Relaxed surfaces of PBH4 (Pmma)

Miller indices refer to the conventional cell with roughly a = 8.0 Å, b = 3.2 Å, c = 4.7 Å. A slab's termination, or an adsorbate's site, needn't be the most stable one. Unless it was free, the lattice is the bulk crystal's, which may come from another functional.

A (100) slab (4 B, 16 H and 4 P atoms), relaxed in r2SCAN+rVV10:
24
Lattice="3.2352 0 0 0 4.6548 0 0 0 27.6987" pbc="T T F"
H 0 3.31 6.804
H 1.618 1.287 6.877
B 1.618 0.614 7.878
P 0 4.217 7.88
H 1.618 1.286 8.883
H 0 3.305 8.951
H 0 1.345 10.797
H 1.618 3.364 10.872
P 0 0.438 11.874
B 1.618 4.04 11.874
H 0 1.346 12.95
H 1.618 3.363 12.874
H 0 3.309 14.749
H 1.618 1.291 14.824
B 1.618 0.615 15.825
P 0 4.217 15.825
H 1.618 1.291 16.827
H 0 3.31 16.902
H 0 1.35 18.747
H 1.618 3.369 18.816
P 0 0.438 19.819
B 1.618 4.04 19.82
H 1.618 3.367 20.822
H 0 1.345 20.895

A (001) slab (6 B, 24 H and 6 P atoms), relaxed in r2SCAN+rVV10:
36
Lattice="3.2352 0 0 0 7.9369 0 0 0 25.6402" pbc="T T F"
H 0 0.904 6.689
H 0 3.064 6.689
H 1.618 4.954 6.933
H 1.618 6.951 6.933
P 0 1.984 7.595
B 1.618 5.953 7.61
B 1.618 1.984 8.646
P 0 5.953 8.662
H 1.618 0.983 9.319
H 1.618 2.986 9.319
H 0 4.879 9.574
H 0 7.026 9.574
H 0 0.908 11.383
H 0 3.061 11.383
H 1.618 4.952 11.621
H 1.618 6.954 11.621
P 0 1.984 12.29
B 1.618 5.953 12.297
B 1.618 1.984 13.343
P 0 5.953 13.35
H 1.618 0.983 14.019
H 1.618 2.985 14.019
H 0 4.876 14.258
H 0 7.029 14.258
H 0 0.911 16.066
H 0 3.058 16.066
H 1.618 4.951 16.321
H 1.618 6.954 16.321
P 0 1.984 16.978
B 1.618 5.953 16.994
B 1.618 1.984 18.031
P 0 5.953 18.046
H 1.618 0.986 18.707
H 1.618 2.983 18.707
H 0 4.873 18.951
H 0 7.033 18.951

A (201) slab (8 B, 32 H and 8 P atoms), relaxed in r2SCAN+rVV10:
48
Lattice="3.2352 0 0 0 12.2337 0 0 0 26.084" pbc="T T F"
H 0 11.63 6.72
H 1.618 5.5 6.848
B 1.618 5.328 8.041
P 0 11.547 8.129
H 1.618 4.156 8.333
H 0 10.144 8.277
H 0 7.505 8.545
H 1.618 1.251 8.551
P 0 6.108 8.743
B 1.618 0.082 8.842
H 0 2.931 9.791
H 1.618 9.138 9.942
H 1.618 12.128 10.034
H 0 6.09 10.152
B 1.618 8.939 11.134
P 0 2.873 11.197
H 0 1.477 11.383
H 1.618 7.759 11.391
H 1.618 4.823 11.624
H 0 11.102 11.715
B 1.618 3.648 11.909
P 0 9.701 11.861
H 0 6.494 12.817
H 1.618 0.399 12.981
H 1.618 3.471 13.103
H 0 9.61 13.267
B 1.618 0.222 14.175
P 0 6.402 14.223
H 0 5.002 14.369
H 1.618 11.281 14.46
H 0 2.393 14.701
H 1.618 8.345 14.692
P 0 0.997 14.887
B 1.618 7.165 14.95
H 0 10.014 15.932
H 1.618 3.976 16.05
H 1.618 6.965 16.142
H 0 0.939 16.293
B 1.618 3.789 17.242
P 0 9.996 17.341
H 1.618 2.619 17.533
H 0 8.599 17.539
H 0 5.96 17.807
H 1.618 11.947 17.751
P 0 4.557 17.955
B 1.618 10.776 18.043
H 1.618 10.604 19.236
H 0 4.474 19.364
